Relaxed crystal structures

Cs2NpF6 (P-3m1), relaxed in r2SCAN:
{"group": "P-3m1", "cell": {"a": 6.608, "c": 4.963}, "sites": [["Cs", "2d", "1/3", "2/3", 0.2984], ["Np", "1a", 0, 0, 0], ["F", "6i", 0.1602, 0.8398, 0.7662]]}

CsScF4 (P4/mmm), relaxed in r2SCAN:
{"group": "P4/mmm", "cell": {"a": 4.06, "c": 6.76}, "sites": [["Cs", "1d", 0.5, 0.5, 0.5], ["Sc", "1a", 0, 0, 0], ["F", "2f", 0, 0.5, 0], ["F", "2g", 0, 0, 0.292]]}

CsBeF3 (Pnma), relaxed in r2SCAN:
{"group": "Pnma", "cell": {"a": 4.821, "b": 6.048, "c": 12.53}, "sites": [["Cs", "4c", 0.2662, 0.25, 0.1049], ["Be", "4c", 0.6812, 0.25, 0.6797], ["F", "4c", 0.8593, 0.25, 0.7865], ["F", "8d", 0.737, 0.0393, 0.618]]}

CsAu2F7 (Cmce), relaxed in r2SCAN:
{"group": "Cmce", "cell": {"a": 14.302, "b": 7.039, "c": 7.034}, "sites": [["Cs", "4b", 0.5, 0, 0], ["Au", "8d", 0.141, 0, 0], ["F", "4a", 0, 0, 0], ["F", "8d", 0.2725, 0, 0], ["F", "16g", 0.1333, 0.1942, 0.1933]]}

CsAs2F7 (C2/m), relaxed in r2SCAN:
{"group": "C2/m", "cell": {"a": 7.546, "b": 7.046, "c": 7.449, "beta": 111.47}, "sites": [["Cs", "2b", 0, 0.5, 0], ["As", "4i", 0.1561, 0, 0.3128], ["F", "2a", 0, 0, 0], ["F", "4i", 0.3278, 0, 0.5529], ["F", "8j", 0.281, 0.1828, 0.2507]]}

CsSc2F7 (P4/mmm), relaxed in r2SCAN:
{"group": "P4/mmm", "cell": {"a": 4.05, "c": 10.759}, "sites": [["Cs", "1d", 0.5, 0.5, 0.5], ["Sc", "2g", 0, 0, 0.1886], ["F", "1a", 0, 0, 0], ["F", "2g", 0, 0, 0.3705], ["F", "4i", 0, 0.5, 0.1911]]}

Cs2Sc3F11 (Pmmm), relaxed in r2SCAN:
{"group": "Pmmm", "cell": {"a": 4.071, "b": 4.085, "c": 18.108}, "sites": [["Cs", "2t", 0.5, 0.5, 0.1744], ["Sc", "1a", 0, 0, 0], ["Sc", "2s", 0.5, 0, 0.3884], ["F", "1b", 0.5, 0, 0], ["F", "1e", 0, 0.5, 0], ["F", "2q", 0, 0, 0.1089], ["F", "2s", 0.5, 0, 0.2793], ["F", "2q", 0, 0, 0.3888], ["F", "2t", 0.5, 0.5, 0.3859], ["F", "1d", 0.5, 0, 0.5]]}

Cs3Hg4F13 (I4/mmm), relaxed in r2SCAN:
{"group": "I4/mmm", "cell": {"a": 4.526, "c": 34.263}, "sites": [["Cs", "2b", 0.5, 0.5, 0], ["Cs", "4e", 0.5, 0.5, 0.1344], ["Hg", "4e", 0, 0, 0.0677], ["Hg", "4e", 0, 0, 0.1996], ["F", "2a", 0, 0, 0], ["F", "4e", 0, 0, 0.1364], ["F", "4e", 0, 0, 0.2579], ["F", "8g", 0, 0.5, 0.0662], ["F", "8g", 0, 0.5, 0.1901]]}

Cs3Hg4F12 (P4/mmm), relaxed in r2SCAN:
{"group": "P4/mmm", "cell": {"a": 4.523, "c": 18.013}, "sites": [["Cs", "1c", 0.5, 0.5, 0], ["Cs", "2h", 0.5, 0.5, 0.2568], ["Hg", "2g", 0, 0, 0.1282], ["Hg", "2g", 0, 0, 0.3812], ["F", "1a", 0, 0, 0], ["F", "2g", 0, 0, 0.2552], ["F", "1b", 0, 0, 0.5], ["F", "4i", 0, 0.5, 0.1252], ["F", "4i", 0, 0.5, 0.369]]}

CsHg2F6 (P4/mmm), relaxed in r2SCAN:
{"group": "P4/mmm", "cell": {"a": 4.442, "c": 8.876}, "sites": [["Cs", "1a", 0, 0, 0], ["Hg", "2h", 0.5, 0.5, 0.2579], ["F", "1c", 0.5, 0.5, 0], ["F", "1d", 0.5, 0.5, 0.5], ["F", "4i", 0, 0.5, 0.2386]]}

CsHg2F6 (P4/mmm), relaxed in HSE06:
{"group": "P4/mmm", "cell": {"a": 4.493, "c": 8.762}, "sites": [["Cs", "1a", 0, 0, 0], ["Hg", "2h", 0.5, 0.5, 0.2572], ["F", "1c", 0.5, 0.5, 0], ["F", "1d", 0.5, 0.5, 0.5], ["F", "4i", 0, 0.5, 0.2379]]}
